Relaxed structures from a DFT study of these cases:
- a Si dangling bond (backed by two Si and one O) with added F near the interface of HfO2/SiO2 on Si(001) (model 2)
- a Si dangling bond (backed by two Si and one O) near the interface of HfO2/SiO2 on Si(001) (model 2)

They can include metastable forms and reference structures, such as a clean host or a free molecule. Learned potentials proposed many of the starting structures, and made any amorphous part.

A periodic cell (FH4Hf33O130Si122, net moment 1 μB), relaxed in r2SCAN:
290
Lattice="10.8885 0 0 0 10.8885 0 -0.2638 -0.329 39.0348" pbc="T T T"
O 7.955 7.996 0.163
O 2.749 8.067 0.224
O 2.664 2.578 0.323
Si 9.027 9.186 0.523
Si 7.354 1.636 0.608
Si 1.657 6.894 0.562
Si 6.843 6.889 0.641
Si 1.573 1.425 0.705
Si 8.974 3.449 0.685
Si 3.849 9.193 0.701
Si 3.743 3.717 0.767
Si 10.782 8.031 1.708
Si 5.463 2.53 1.833
Si 10.769 2.538 1.927
Si 8.03 5.247 1.879
Si 2.621 5.317 2.047
Si 2.672 10.728 2.006
Si 8.098 10.768 2.014
Si 5.372 8.04 2.05
Si 9.464 6.649 3.166
Si 1.222 9.345 3.235
Si 4.085 1.208 3.278
Si 1.207 3.941 3.309
Si 6.695 3.932 3.294
Si 9.518 1.16 3.364
Si 4.029 6.638 3.374
Si 6.707 9.439 3.363
Si 2.66 2.577 4.62
Si 8.091 2.566 4.641
Si 10.764 5.32 4.643
Si 2.606 8.011 4.642
Si 8.123 8.014 4.61
Si 5.37 5.263 4.716
Si 10.84 10.682 4.706
Si 5.35 10.763 4.725
Si 1.323 1.196 6.008
Si 6.727 1.233 6.031
Si 9.427 3.949 6.002
Si 1.267 6.639 6.002
Si 6.754 6.657 6.006
Si 9.452 9.348 6.039
Si 3.976 9.367 6.014
Si 3.988 3.919 6.051
Si 10.832 2.598 7.341
Si 5.379 2.582 7.413
Si 2.629 5.299 7.394
Si 8.085 5.295 7.401
Si -0.046 7.985 7.402
Si 5.355 8.003 7.374
Si 2.672 10.739 7.4
Si 8.075 10.763 7.388
Si 4.022 1.211 8.748
Si 9.447 1.299 8.713
Si 1.284 3.929 8.745
Si 6.71 9.354 8.74
Si 6.723 3.959 8.778
Si 4.003 6.645 8.761
Si 9.444 6.634 8.763
Si 1.357 9.352 8.751
F 9.559 9.5 8.934
Si 10.643 10.583 9.994
Si 2.628 2.54 10.103
Si 8.127 2.626 10.135
Si 10.781 5.261 10.118
Si 5.356 10.709 10.1
Si 5.339 5.284 10.15
Si 2.669 8.01 10.161
Si 8.066 7.986 10.16
Si 1.189 1.122 11.301
Si 6.767 1.179 11.393
Si 3.993 3.89 11.477
Si 1.222 6.641 11.463
Si 6.711 6.632 11.513
Si 4.021 9.39 11.525
Si 9.473 3.955 11.578
Si 9.38 9.33 11.607
Si 2.556 -0.094 12.76
Si 0.028 2.498 12.8
Si 5.433 2.498 12.774
Si 2.592 5.277 12.797
Si 10.741 7.938 12.919
Si 5.412 8.041 12.898
Si 8.018 10.756 12.892
Si 8.041 5.301 12.954
Si 3.954 1.25 14.101
Si 9.494 1.196 14.137
Si 3.989 6.63 14.112
Si 1.262 9.375 14.12
Si 1.359 3.842 14.228
Si 6.719 3.812 14.256
Si 9.339 6.682 14.399
Si 6.65 9.489 14.353
Si 4.951 4.903 15.337
Si 3.38 3.121 15.443
Si 10.532 4.914 15.411
Si 2.798 8.177 15.4
Si 10.645 10.546 15.47
Si 8.37 2.658 15.568
Si 4.86 10.546 15.575
Si 8.273 8.469 15.727
O 3.864 9.296 15.949
O 9.417 3.851 15.955
O 9.521 9.48 16.046
H 0.402 0.292 16.652
O 0.467 5.317 16.737
O 2.071 7.478 16.677
H 5.251 5.253 16.756
O 5.036 0.414 17.019
O 8.027 1.879 16.96
O 3.776 2.723 17.018
O 7.55 8.324 17.209
Si 1.179 6.472 17.551
Si 4.631 1.699 17.936
O -0.008 7.333 18.226
Si 7.587 1.461 18.465
O 7.538 10.713 18.539
O 6.068 2.08 18.63
O 2.13 5.642 18.575
Si 7.57 9.101 18.64
O 3.875 7.465 19.121
O 3.574 1.504 19.18
O 8.899 8.628 19.444
O 4.197 9.987 19.45
O 6.332 8.516 19.544
O 8.635 2.035 19.566
Si 10.338 7.9 19.626
Si 3.068 6.204 19.746
Si 4.761 8.556 19.921
Si 3.632 0.346 20.276
O 4.183 5.186 20.277
O 0.582 8.772 20.312
O 10.459 3.816 20.588
O 9.953 6.601 20.589
Si 9.641 2.407 20.82
O 6.792 5.802 20.799
O 2.219 -0.118 20.974
O 10.726 1.161 21.008
O 2.02 6.576 20.956
Si 5.421 5.124 21.315
O 4.563 0.713 21.532
O 4.263 8.382 21.475
O 5.568 3.572 21.699
Hf 8.263 6.711 21.738
O 6.974 10.483 21.73
Hf 0.251 5.253 21.843
Hf 1.946 8.524 21.759
Si 1.006 0.555 21.94
O 8.773 2.457 22.2
O 9.114 8.653 22.241
Si 5.694 0.241 22.542
O 6.832 7.979 22.671
Si 7.717 9.38 22.675
O 0.661 10.031 22.713
O 9.205 5.449 22.849
O 5.084 5.774 22.824
O 1.659 1.595 22.943
O 0.566 7.378 23.005
O 0.008 3.723 23.079
O 2.048 5.039 23.154
O 6.103 1.509 23.479
Hf 5.411 3.531 23.638
Hf 4.924 7.732 23.647
O 2.92 8.218 23.567
O 5.405 10.007 23.713
Hf 9.127 3.344 23.937
Hf 1.634 3.206 24.14
Hf 10.362 8.888 24.065
O 8.172 10.094 24.057
O 3.69 2.782 24.323
O 7.205 4.001 24.289
Hf 1.956 6.579 24.497
O 8.944 7.747 25.008
Hf 6.704 0.379 25.238
O -0.114 2.426 25.224
O 3.82 6.541 25.191
O 8.276 1.869 25.28
O 6.151 7.506 25.308
O 0.644 5.24 25.368
O 0.094 10.277 25.438
O 0.654 7.847 25.65
O 5.218 4.339 25.873
O 9.102 4.49 25.937
Hf 9.965 6.351 26.14
O 5.843 1.925 26.17
O 2.064 3.363 26.157
Hf 9.816 0.844 26.294
Hf 3.92 2.679 26.433
Hf 7.179 3.587 26.406
Hf 7.479 8.548 26.494
O 5.73 10.009 26.457
O 8.229 10.472 26.546
Hf 5.167 6.256 26.762
Hf 0.237 3.722 27.036
O 3.309 0.883 27.194
Hf 1.227 9.458 27.172
O 3.101 8.719 27.289
O 6.854 5.224 27.536
O 8.947 7.538 27.512
O 9.733 2.339 27.689
O 0.057 0.06 27.898
O -0.153 5.569 27.882
O 6.228 7.749 27.876
Hf 4.519 10.064 28.146
O 3.815 6.102 28.241
O 7.253 2.788 28.311
O 3.858 3.376 28.34
O 1.12 2.697 28.526
O 0.753 8.064 28.512
O 6.464 10.062 29.103
Hf 2.832 1.715 29.151
Hf 2.728 7.608 29.241
O 2.362 10.225 29.182
Hf 9.926 7.126 29.31
O 4.642 0.825 29.371
Hf 10.481 1.38 29.449
Hf 7.168 4.481 29.529
O 8.608 0.715 29.611
Hf 6.613 1.256 29.56
O 8.878 5.433 29.749
O 4.415 8.564 29.671
Hf 6.365 8.072 29.932
Hf 4.104 4.657 30.001
O 5.898 5.98 29.997
O 8.509 8.373 30.11
O 5.668 3.156 30.266
O 1.424 1.236 30.516
O 2.689 5.95 30.503
O 2.904 3.163 30.821
O 10.489 10.411 30.786
O 10.461 2.844 31.04
O -0.164 6.444 31.014
O 1.864 8.204 31.05
Hf 1.622 10.173 31.176
Hf 8.511 10.276 31.227
O 7.848 3.804 31.379
O 7.029 1.091 31.497
Hf 9.695 4.717 31.575
O 6.742 9.207 31.679
Hf 1.359 2.701 32.023
O 3.373 10.409 32.041
O 4.93 4.686 32.142
Hf 1.56 6.52 32.24
Hf 6.156 2.842 32.321
O 0.807 4.576 32.48
O 5.419 7.376 32.541
O 1.107 0.708 32.907
O 4.737 1.575 32.927
Si 4.756 5.98 33.134
Si 6.175 8.707 33.123
O 8.855 10.324 33.2
Si 4.187 0.113 33.293
O 9.006 5.398 33.28
O 3.198 6.256 33.346
O 0.59 7.613 33.575
O 5.258 9.868 33.768
O 7.403 8.41 34.147
O 6.609 3.329 34.171
Si 1.654 0.902 34.418
O 1.584 2.603 34.366
O 5.628 5.764 34.468
O 3.138 0.323 34.556
Si 8.548 9.523 34.573
Si 9.253 5.156 34.846
O 10.194 3.818 34.988
Si 0.049 7.652 35.079
Si 6.42 4.549 35.188
O 9.913 8.904 35.212
Si 0.807 3.567 35.508
O 10.059 6.366 35.518
O 0.733 0.392 35.629
O 1.645 4.903 35.73
O 7.89 5 35.691
O 7.897 10.396 35.793
O 1.348 7.554 36.086
O 5.5 4.253 36.483
Si 1.944 6.172 36.715
O 0.739 2.667 36.849
O 3.562 6.187 36.898
Si 0.22 1.133 36.985
O 9.508 1.099 37.079
Si 8.341 -0.016 37.268
Si 4.693 5.189 37.519
O 7.109 0.676 38.091
O 1.163 5.879 38.125
O 8.991 9.653 38.143
O 0.845 0.452 38.303
H 9.081 3.512 38.335
O 3.931 4.125 38.444
O 5.765 6.067 38.355
H 4.214 9.455 38.527

A periodic cell (FH4Hf33O130Si122, charge -1), relaxed in r2SCAN:
290
Lattice="10.8885 0 0 0 10.8885 0 -0.2638 -0.329 39.0348" pbc="T T T"
O 7.945 7.98 0.146
O 2.732 8.049 0.219
O 2.653 2.563 0.313
Si 9.014 9.167 0.535
Si 7.339 1.619 0.626
Si 1.64 6.879 0.58
Si 1.564 1.414 0.72
Si 8.96 3.427 0.703
Si 6.838 6.877 0.652
Si 3.832 9.173 0.714
Si 3.732 3.699 0.777
Si 10.764 8.011 1.714
Si 5.447 2.515 1.839
Si 10.76 2.519 1.938
Si 8.019 5.233 1.884
Si 2.66 10.713 2.014
Si 8.08 10.744 2.019
Si 2.609 5.298 2.05
Si 5.362 8.023 2.051
Si 9.451 6.626 3.184
Si 1.206 9.327 3.239
Si 4.074 1.191 3.295
Si 1.195 3.926 3.327
Si 6.684 3.917 3.299
Si 9.508 1.133 3.366
Si 4.021 6.619 3.377
Si 6.685 9.422 3.381
Si 8.084 2.545 4.627
Si 2.647 2.559 4.627
Si 2.596 7.995 4.628
Si 8.103 7.993 4.611
Si 5.356 5.244 4.717
Si 10.756 5.303 4.663
Si 5.337 10.749 4.745
Si 10.823 10.658 4.71
Si 1.307 1.174 6.014
Si 6.733 1.227 6.039
Si 9.417 3.907 6.011
Si 1.269 6.638 6.011
Si 6.738 6.636 6.016
Si 9.432 9.322 6.044
Si 3.94 9.352 6.023
Si 3.976 3.901 6.059
Si 10.81 2.547 7.357
Si 5.369 2.562 7.41
Si 8.063 5.245 7.384
Si 2.615 5.282 7.392
Si 5.31 7.975 7.356
Si 10.808 7.951 7.403
Si 2.628 10.713 7.417
Si 8.045 10.719 7.39
Si 4.002 1.194 8.745
Si 9.445 1.206 8.74
Si 1.273 3.902 8.742
Si 9.445 6.545 8.745
Si 6.626 9.345 8.723
Si 6.711 3.934 8.789
Si 3.982 6.628 8.771
Si 1.27 9.348 8.778
F 9.297 9.232 8.908
Si 8.183 8.094 10.009
Si 2.668 2.574 10.086
Si 8.132 2.594 10.123
Si 10.785 5.224 10.118
Si 2.64 8.01 10.15
Si 5.326 10.706 10.1
Si 10.755 10.692 10.133
Si 5.374 5.316 10.154
Si 1.273 1.199 11.37
Si 6.762 1.166 11.39
Si 6.798 6.706 11.441
Si 4.023 3.915 11.479
Si 1.217 6.627 11.46
Si 4.011 9.376 11.527
Si 9.466 3.938 11.58
Si 9.408 9.348 11.602
Si 2.582 -0.106 12.781
Si 0.026 2.523 12.825
Si 5.444 2.5 12.762
Si 2.603 5.282 12.792
Si 8.037 5.318 12.915
Si 10.751 7.94 12.91
Si 5.445 8.033 12.856
Si 8.03 10.757 12.881
Si 9.497 1.195 14.143
Si 3.974 1.258 14.11
Si 4.017 6.64 14.089
Si 1.269 9.368 14.13
Si 6.73 3.824 14.238
Si 1.365 3.87 14.248
Si 6.657 9.486 14.34
Si 9.337 6.683 14.384
Si 4.96 4.907 15.319
Si 3.388 3.131 15.435
Si 10.526 4.931 15.411
Si 2.829 8.177 15.378
Si 10.646 10.541 15.467
Si 8.373 2.67 15.551
Si 4.879 10.547 15.565
Si 8.277 8.466 15.706
O 9.42 3.858 15.96
O 3.88 9.301 15.956
O 9.521 9.477 16.056
H 0.401 0.285 16.655
H 5.258 5.254 16.741
O 2.123 7.445 16.659
O 0.419 5.343 16.768
O 5.058 0.408 17.024
O 8.03 1.893 16.957
O 3.793 2.73 17.019
O 7.56 8.321 17.208
Si 1.191 6.488 17.534
Si 4.645 1.699 17.922
O 0.043 7.407 18.213
Si 7.596 1.466 18.452
O 7.569 10.716 18.547
O 6.076 2.074 18.642
O 2.111 5.651 18.588
Si 7.58 9.103 18.626
O 3.893 7.453 19.129
O 3.584 1.505 19.174
O 6.34 8.533 19.547
O 8.889 8.603 19.465
O 4.182 9.977 19.454
O 8.641 2.044 19.566
Si 10.358 7.923 19.611
Si 3.064 6.204 19.745
Si 4.769 8.556 19.919
Si 3.64 0.352 20.268
O 4.163 5.173 20.291
O 0.576 8.801 20.336
O 10.478 3.809 20.601
O 9.988 6.606 20.56
Si 9.647 2.403 20.813
O 6.776 5.816 20.779
O 2.231 -0.105 20.987
O 10.728 1.153 21.002
O 2.026 6.596 20.962
Si 5.417 5.127 21.306
O 4.576 0.716 21.525
O 4.276 8.384 21.48
O 5.582 3.578 21.699
Hf 8.267 6.743 21.67
O 6.992 10.499 21.741
Hf 0.249 5.269 21.829
Hf 1.957 8.539 21.757
Si 1.01 0.565 21.939
O 8.79 2.453 22.203
O 9.125 8.668 22.25
Si 5.702 0.252 22.54
O 6.84 7.986 22.657
Si 7.723 9.386 22.681
O 0.675 10.048 22.729
O 9.183 5.479 22.797
O 5.087 5.774 22.822
O 1.646 1.625 22.935
O 0.574 7.39 23.011
O -0.005 3.775 23.111
O 2.055 5.049 23.155
O 6.1 1.521 23.483
Hf 5.408 3.55 23.635
Hf 4.932 7.739 23.635
O 2.93 8.228 23.569
O 5.412 10.017 23.711
Hf 9.117 3.349 23.933
Hf 1.629 3.225 24.143
Hf 10.371 8.892 24.062
O 8.164 10.09 24.074
O 3.69 2.798 24.325
O 7.203 4.011 24.293
Hf 1.964 6.589 24.495
O 8.954 7.754 25.016
Hf 6.7 0.385 25.239
O -0.118 2.433 25.226
O 3.829 6.547 25.188
O 8.274 1.876 25.282
O 6.158 7.515 25.303
O 0.661 5.251 25.384
O 0.093 10.283 25.445
O 0.663 7.856 25.654
O 5.219 4.347 25.879
O 9.107 4.502 25.934
Hf 9.976 6.361 26.146
O 5.844 1.931 26.179
O 2.061 3.357 26.162
Hf 9.815 0.851 26.297
Hf 3.921 2.687 26.433
Hf 7.181 3.595 26.407
Hf 7.488 8.557 26.488
O 5.727 10.016 26.456
O 8.226 10.484 26.555
Hf 5.172 6.267 26.76
Hf 0.236 3.727 27.039
O 3.31 0.889 27.195
Hf 1.227 9.466 27.174
O 3.102 8.727 27.29
O 6.859 5.233 27.536
O 8.951 7.547 27.515
O 9.732 2.346 27.692
O 0.057 0.068 27.901
O -0.154 5.573 27.891
O 6.236 7.758 27.873
Hf 4.519 10.073 28.146
O 3.819 6.112 28.238
O 7.255 2.796 28.313
O 3.855 3.384 28.34
O 1.118 2.705 28.532
O 0.753 8.071 28.514
O 6.462 10.072 29.103
Hf 2.831 1.722 29.154
Hf 2.729 7.615 29.242
O 2.363 10.233 29.184
Hf 9.926 7.134 29.315
O 4.642 0.835 29.372
Hf 10.481 1.385 29.455
Hf 7.168 4.488 29.53
O 8.608 0.722 29.615
Hf 6.614 1.263 29.561
O 4.417 8.571 29.669
O 8.876 5.443 29.754
Hf 6.368 8.08 29.93
Hf 4.103 4.662 30.002
O 5.898 5.989 29.995
O 8.51 8.382 30.112
O 5.668 3.163 30.263
O 1.425 1.242 30.52
O 2.687 5.956 30.499
O 2.905 3.168 30.824
O 10.488 10.418 30.789
O 10.46 2.844 31.049
O -0.163 6.45 31.016
O 1.866 8.21 31.051
Hf 1.622 10.18 31.182
Hf 8.509 10.286 31.239
O 7.849 3.805 31.375
O 7.03 1.097 31.498
Hf 9.696 4.722 31.578
O 6.742 9.215 31.677
Hf 1.36 2.704 32.032
O 3.377 10.412 32.039
O 4.931 4.693 32.138
Hf 1.56 6.526 32.246
Hf 6.155 2.85 32.323
O 0.809 4.582 32.475
O 5.421 7.383 32.534
O 1.11 0.707 32.909
O 4.736 1.579 32.92
Si 4.761 5.987 33.133
Si 6.178 8.711 33.122
O 8.85 10.329 33.207
Si 4.188 0.119 33.292
O 9.002 5.4 33.278
O 3.202 6.263 33.339
O 0.593 7.612 33.579
O 5.26 9.873 33.765
O 7.406 8.409 34.14
O 6.602 3.337 34.168
Si 1.653 0.904 34.424
O 1.578 2.605 34.362
O 5.635 5.772 34.461
O 3.141 0.33 34.553
Si 8.546 9.524 34.584
Si 9.248 5.156 34.847
O 10.19 3.818 34.977
Si 0.05 7.651 35.087
Si 6.412 4.552 35.196
O 9.917 8.905 35.206
Si 0.799 3.567 35.514
O 10.051 6.368 35.512
O 0.737 0.39 35.631
O 1.633 4.905 35.729
O 7.885 4.998 35.689
O 7.888 10.384 35.802
O 1.346 7.547 36.09
O 5.483 4.251 36.474
Si 1.937 6.165 36.735
O 0.727 2.66 36.845
O 3.555 6.173 36.901
Si 0.213 1.123 36.996
O 9.502 1.082 37.063
Si 8.334 -0.028 37.285
Si 4.683 5.175 37.535
O 7.103 0.67 38.094
O 1.146 5.866 38.129
O 8.987 9.64 38.149
O 0.837 0.443 38.307
H 9.066 3.478 38.347
O 3.92 4.101 38.441
O 5.762 6.047 38.357
H 4.193 9.436 38.535

A periodic cell (FH4Hf33O130Si122, charge -1), relaxed in r2SCAN:
290
Lattice="10.8885 0 0 0 10.8885 0 -0.2638 -0.329 39.0348" pbc="T T T"
O 7.933 7.98 0.156
O 2.741 8.057 0.207
O 2.642 2.573 0.322
Si 9.01 9.165 0.534
Si 7.341 1.62 0.616
Si 1.649 6.889 0.574
Si 1.559 1.419 0.733
Si 8.962 3.425 0.707
Si 6.832 6.87 0.665
Si 3.836 9.18 0.72
Si 3.727 3.71 0.77
Si 10.769 8.012 1.7
Si 5.449 2.523 1.812
Si 8.027 5.23 1.892
Si 10.755 2.522 1.958
Si 2.661 10.72 2.02
Si 8.076 10.746 2.015
Si 2.61 5.308 2.054
Si 5.356 8.023 2.06
Si 9.466 6.634 3.174
Si 1.196 9.331 3.234
Si 4.077 1.22 3.282
Si 1.192 3.942 3.336
Si 6.683 3.899 3.292
Si 9.496 1.132 3.383
Si 4.012 6.625 3.398
Si 6.682 9.429 3.375
Si 2.646 2.572 4.621
Si 2.561 7.998 4.642
Si 8.107 7.968 4.607
Si 8.076 2.544 4.657
Si 5.346 5.209 4.706
Si 10.747 5.311 4.671
Si 10.828 10.663 4.721
Si 5.306 10.76 4.736
Si 1.306 1.195 6.009
Si 9.427 3.91 6.029
Si 1.253 6.633 6.035
Si 6.751 6.551 5.998
Si 3.876 9.371 6.027
Si 6.724 1.217 6.062
Si 3.964 3.903 6.067
Si 9.439 9.329 6.057
F 6.571 9.201 6.176
Si 5.471 8.107 7.258
Si 5.371 2.571 7.417
Si 10.833 2.564 7.361
Si 8.08 5.248 7.405
Si 2.646 5.319 7.414
Si 10.806 7.987 7.413
Si 2.597 10.732 7.422
Si 8.079 10.724 7.434
Si 4.014 1.183 8.749
Si 9.464 1.22 8.74
Si 1.283 3.934 8.74
Si 4.057 6.72 8.705
Si 6.719 3.938 8.803
Si 9.428 6.631 8.761
Si 1.257 9.355 8.79
Si 6.726 9.354 8.84
Si 2.664 2.572 10.081
Si 8.138 2.595 10.132
Si 5.337 5.321 10.122
Si 10.784 5.269 10.111
Si 2.659 8.007 10.132
Si 5.353 10.719 10.137
Si 10.755 10.704 10.12
Si 8.089 7.982 10.159
Si 1.271 1.196 11.376
Si 6.763 1.195 11.415
Si 4.02 3.917 11.48
Si 1.237 6.641 11.456
Si 6.726 6.637 11.517
Si 9.412 9.346 11.537
Si 4.006 9.384 11.526
Si 9.472 3.957 11.569
Si 2.583 -0.103 12.787
Si 0.02 2.531 12.816
Si 5.444 2.522 12.78
Si 2.603 5.284 12.791
Si 8.048 5.303 12.947
Si 5.421 8.047 12.881
Si 10.758 7.956 12.882
Si 8.036 10.751 12.856
Si 9.493 1.196 14.131
Si 3.972 1.269 14.112
Si 4.002 6.639 14.105
Si 1.261 9.377 14.13
Si 1.367 3.867 14.24
Si 6.722 3.831 14.269
Si 6.666 9.493 14.339
Si 9.349 6.703 14.377
Si 4.951 4.917 15.344
Si 3.384 3.134 15.444
Si 10.535 4.938 15.398
Si 2.818 8.186 15.384
Si 10.644 10.554 15.467
Si 8.376 2.671 15.553
Si 4.88 10.556 15.561
Si 8.281 8.475 15.711
O 9.426 3.864 15.941
O 3.881 9.307 15.944
O 9.519 9.492 16.06
H 0.4 0.304 16.651
O 2.113 7.47 16.674
O 0.437 5.347 16.751
H 5.238 5.266 16.767
O 5.059 0.411 17.022
O 8.048 1.895 16.961
O 3.79 2.729 17.025
O 7.561 8.324 17.208
Si 1.19 6.49 17.537
Si 4.647 1.7 17.925
O 0.028 7.388 18.218
Si 7.601 1.468 18.454
O 7.566 10.718 18.546
O 6.081 2.079 18.635
O 2.116 5.651 18.583
Si 7.581 9.105 18.629
O 3.895 7.452 19.128
O 3.591 1.504 19.178
O 6.341 8.532 19.546
O 8.893 8.611 19.462
O 4.184 9.975 19.453
O 8.643 2.042 19.57
Si 10.354 7.918 19.617
Si 3.067 6.202 19.745
Si 4.77 8.554 19.921
Si 3.642 0.348 20.271
O 4.168 5.172 20.29
O 0.58 8.793 20.332
O 10.477 3.811 20.601
O 9.98 6.604 20.57
Si 9.649 2.404 20.818
O 6.78 5.811 20.786
O 2.231 -0.108 20.985
O 10.731 1.155 21.006
O 2.027 6.59 20.962
Si 5.418 5.124 21.311
O 4.576 0.71 21.528
O 4.277 8.382 21.48
O 5.579 3.575 21.702
Hf 8.267 6.733 21.689
O 6.992 10.493 21.739
Hf 0.253 5.266 21.835
Hf 1.958 8.534 21.759
Si 1.013 0.562 21.942
O 8.789 2.454 22.206
O 9.127 8.661 22.25
Si 5.705 0.247 22.541
O 6.842 7.983 22.664
Si 7.727 9.383 22.681
O 0.675 10.043 22.727
O 9.191 5.471 22.813
O 5.088 5.773 22.825
O 1.652 1.617 22.94
O 0.575 7.386 23.011
O 0.001 3.762 23.106
O 2.056 5.046 23.156
O 6.105 1.516 23.482
Hf 5.411 3.542 23.639
Hf 4.933 7.735 23.641
O 2.931 8.225 23.57
O 5.415 10.013 23.714
Hf 9.122 3.347 23.938
Hf 1.632 3.22 24.145
Hf 10.371 8.891 24.067
O 8.173 10.092 24.069
O 3.692 2.791 24.327
O 7.206 4.007 24.293
Hf 1.965 6.586 24.498
O 8.954 7.753 25.017
Hf 6.705 0.381 25.24
O -0.114 2.431 25.228
O 3.83 6.545 25.19
O 8.277 1.873 25.284
O 6.159 7.511 25.307
O 0.66 5.247 25.382
O 0.097 10.282 25.446
O 0.664 7.853 25.653
O 5.221 4.342 25.879
O 9.109 4.499 25.936
Hf 9.976 6.358 26.147
O 5.845 1.927 26.175
O 2.064 3.357 26.163
Hf 9.818 0.848 26.299
Hf 3.922 2.681 26.436
Hf 7.182 3.592 26.409
Hf 7.486 8.552 26.496
O 5.731 10.013 26.458
O 8.229 10.479 26.554
Hf 5.173 6.261 26.764
Hf 0.239 3.725 27.042
O 3.31 0.883 27.195
Hf 1.232 9.466 27.179
O 3.104 8.721 27.292
O 6.86 5.229 27.537
O 8.951 7.541 27.517
O 9.735 2.344 27.694
O 0.059 0.067 27.903
O -0.15 5.57 27.89
O 6.233 7.753 27.878
Hf 4.522 10.066 28.149
O 3.819 6.105 28.238
O 7.255 2.791 28.312
O 3.857 3.376 28.343
O 1.121 2.7 28.534
O 0.754 8.069 28.514
O 6.463 10.065 29.105
Hf 2.831 1.713 29.157
Hf 2.728 7.608 29.243
O 2.363 10.232 29.183
Hf 9.926 7.13 29.318
O 4.644 0.829 29.372
Hf 10.482 1.382 29.458
Hf 7.17 4.483 29.532
O 8.609 0.718 29.612
Hf 6.616 1.258 29.562
O 4.416 8.565 29.672
O 8.878 5.438 29.753
Hf 6.365 8.073 29.939
Hf 4.104 4.654 30.005
O 5.899 5.981 29.995
O 8.508 8.374 30.115
O 5.671 3.156 30.265
O 1.426 1.236 30.524
O 2.688 5.949 30.499
O 2.907 3.16 30.826
O 10.489 10.414 30.787
O -0.161 6.445 31.015
O 1.867 8.206 31.049
O 10.461 2.839 31.052
Hf 1.621 10.175 31.187
Hf 8.509 10.282 31.238
O 7.851 3.801 31.376
O 7.035 1.093 31.497
Hf 9.698 4.718 31.58
O 6.74 9.217 31.677
Hf 1.361 2.699 32.036
O 3.377 10.407 32.04
O 4.932 4.686 32.138
Hf 1.563 6.522 32.247
Hf 6.159 2.845 32.326
O 0.812 4.578 32.475
O 5.431 7.375 32.524
O 1.111 0.701 32.914
O 4.743 1.569 32.919
Si 4.766 5.983 33.13
Si 6.181 8.706 33.121
O 8.851 10.327 33.204
Si 4.19 0.112 33.294
O 9.003 5.398 33.276
O 3.209 6.265 33.335
O 0.593 7.612 33.574
O 5.257 9.861 33.766
O 7.411 8.404 34.135
O 6.602 3.334 34.17
Si 1.655 0.901 34.43
O 1.58 2.602 34.363
O 5.641 5.771 34.458
O 3.144 0.328 34.553
Si 8.548 9.522 34.582
Si 9.25 5.155 34.846
O 10.194 3.819 34.972
Si 0.053 7.651 35.084
Si 6.414 4.551 35.198
O 9.921 8.907 35.202
Si 0.802 3.568 35.515
O 10.052 6.37 35.509
O 0.745 0.388 35.64
O 1.637 4.906 35.726
O 7.888 4.995 35.688
O 7.886 10.381 35.796
O 1.35 7.548 36.083
O 5.483 4.253 36.475
Si 1.944 6.168 36.73
O 0.725 2.662 36.845
O 3.563 6.183 36.885
Si 0.212 1.125 37.001
O 9.501 1.077 37.055
Si 8.332 -0.032 37.281
Si 4.678 5.178 37.533
O 7.102 0.668 38.085
O 1.157 5.871 38.124
O 8.979 9.631 38.14
O 0.827 0.452 38.318
H 9.085 3.477 38.355
O 3.888 4.111 38.423
O 5.758 6.036 38.368
H 4.206 9.451 38.55
